Relaxed crystal structures

Sc6VO12 (R-3), relaxed in r2SCAN:
{"group": "R-3", "cell": {"a": 9.141, "c": 8.687}, "sites": [["Sc", "18f", 0.04, 0.2554, 0.6435], ["V", "3a", 0, 0, 0], ["O", "18f", 0.0281, 0.2186, 0.3966], ["O", "18f", 0.0325, 0.1872, 0.8836]]}

ReB6O12 (P-1), relaxed in r2SCAN:
{"group": "P-1", "cell": {"a": 5.753, "b": 6.489, "c": 6.657, "alpha": 110.73, "beta": 108.3, "gamma": 105.93}, "sites": [["Re", "1a", 0, 0, 0], ["B", "2i", 0.0303, 0.5051, 0.7697], ["B", "2i", 0.2726, 0.2313, 0.7468], ["B", "2i", 0.4741, 0.7482, 0.5059], ["O", "2i", 0.0602, 0.7145, 0.9432], ["O", "2i", 0.1575, 0.0571, 0.7991], ["O", "2i", 0.2072, 0.6375, 0.4424], ["O", "2i", 0.2408, 0.4424, 0.8026], ["O", "2i", 0.3401, 0.1883, 0.2678], ["O", "2i", 0.4374, 0.1932, 0.6421]]}

UB6O12 (R-3), relaxed in r2SCAN:
{"group": "R-3", "cell": {"a": 7.729, "c": 16.719}, "sites": [["B", "18f", 0.2661, 0.3164, 0.5316], ["U", "3a", 0, 0, 0], ["O", "18f", 0.3265, 0.1795, 0.5271], ["O", "18f", 0.3312, 0.4485, 0.5937]]}

UB6O12 (Pc), relaxed in r2SCAN:
{"group": "Pc", "cell": {"a": 6.465, "b": 12.909, "c": 6.583, "beta": 120.06}, "sites": [["U", "2a", -0.0102, 0.6768, -0.0082], ["B", "2a", 0.6554, 0.6791, 0.3182], ["B", "2a", 0.0917, 0.6822, 0.5839], ["B", "2a", 0.4104, 0.7333, 0.4946], ["B", "2a", 0.4941, 0.7232, 0.9022], ["B", "2a", 0.5927, 0.9007, 0.0975], ["B", "2a", 0.5705, 0.9049, 0.4564], ["O", "2a", -0.007, 0.8122, -0.0216], ["O", "2a", -0.0029, 0.5404, 0.0024], ["O", "2a", 0.1556, 0.7009, 0.4207], ["O", "2a", 0.4398, 0.6808, 0.3089], ["O", "2a", 0.2512, 0.6782, 0.8194], ["O", "2a", 0.5677, 0.6921, 0.7311], ["O", "2a", 0.8601, 0.6702, 0.5378], ["O", "2a", 0.6747, 0.6728, 0.1212], ["O", "2a", 0.4848, 0.8315, 0.922], ["O", "2a", 0.4216, 0.8419, 0.4861], ["O", "2a", 0.6728, 0.8689, 0.3269], ["O", "2a", 0.6212, 0.9998, 1.0521]]}

UB6O12 (R-3), relaxed in r2SCAN:
{"group": "R-3", "cell": {"a": 7.467, "c": 16.898}, "sites": [["B", "18f", 0.2656, 0.4577, 0.0757], ["U", "3a", 0, 0, 0], ["O", "18f", 0.4743, 0.5989, 0.0787], ["O", "18f", 0.1997, 0.2528, 0.0686]]}
